Relaxed surfaces of Fe9O10 (P-1)

Miller indices refer to the conventional cell with roughly a = 5.4 Å, b = 6.1 Å, c = 6.9 Å, alpha = 103.3°, beta = 97.4°, gamma = 107.4°. A slab's termination, or an adsorbate's site, needn't be the most stable one. Unless it was free, the lattice is the bulk crystal's, which may come from another functional.

A (10-3) slab with H added as an adsorbate (Fe36HO40, net moment 23 μB), relaxed in r2SCAN+U with the first 19 atoms held:
77
Lattice="6.1003 0 0 -0.2647 15.0942 0 0 0 20.9468" pbc="T T F"
O 1.599 4.383 5.794
Fe 2.995 2.847 5.947
Fe 5.812 8.969 5.911
O 1.186 10.39 5.896
Fe 0.047 0.056 5.955
O 1.273 1.61 5.978
O 4.707 4.578 5.954
Fe -0.01 5.99 6.015
O 1.315 7.409 5.96
O 4.269 7.653 6.049
Fe 2.729 9.031 5.979
Fe 2.973 12.218 6.011
O 4.691 13.503 6.035
O 4.661 1.74 6.083
Fe 2.925 5.903 6.057
O 4.366 10.721 6.056
Fe -0.111 11.985 6.148
O 1.325 13.284 6.064
Fe 0.056 3.142 6.204
O -0.125 8.969 8.038
Fe 4.573 1.444 8.061
Fe 1.573 1.594 8.136
O 3.168 2.898 8.13
Fe 4.457 4.512 8.139
O 2.905 9 8.124
O -0.184 12.024 8.144
Fe 1.366 13.683 8.08
Fe 4.342 13.658 8.054
O 0.032 0.108 8.151
O 5.987 2.956 8.152
O 5.774 6.13 8.194
O 3.004 6.171 8.187
Fe 1.352 7.431 8.157
Fe 4.456 7.658 8.239
Fe 1.312 10.463 8.177
Fe 4.412 10.471 8.188
O 2.795 12.007 8.206
O 3.143 0.086 8.329
O 4.355 13.577 10.142
Fe 2.979 5.955 10.215
O 4.366 7.463 10.237
O 4.259 10.645 10.222
O 1.373 13.523 10.207
O 4.596 1.644 10.285
Fe 2.992 3.002 10.285
Fe 0.022 3.144 10.288
O 4.479 4.596 10.308
Fe -0.017 6.068 10.251
O 1.623 7.418 10.301
Fe 2.878 9.036 10.302
O 1.458 10.637 10.271
Fe -0.208 12.059 10.32
Fe 2.916 12.158 10.284
Fe 5.802 15.068 10.34
Fe 3.058 0.039 10.402
O 1.394 1.469 10.356
O 1.572 4.505 10.406
Fe 1.327 10.404 12.194
Fe 4.547 7.679 12.332
O 2.864 11.807 12.32
O 3.135 5.992 12.398
O 0.02 6.165 12.362
Fe 1.411 7.543 12.443
Fe 4.499 10.674 12.404
O 0.132 12.014 12.358
Fe 1.576 13.418 12.424
O 2.716 0.071 12.453
O 5.819 0.191 12.532
Fe 4.336 1.537 12.482
Fe 1.393 1.615 12.516
O 3.096 3.015 12.544
Fe 1.611 4.573 12.535
Fe 4.656 4.565 12.464
O 2.772 9.009 12.482
O 0.081 3.188 12.581
O 5.882 9.207 12.627
H 5.309 14.483 13.008
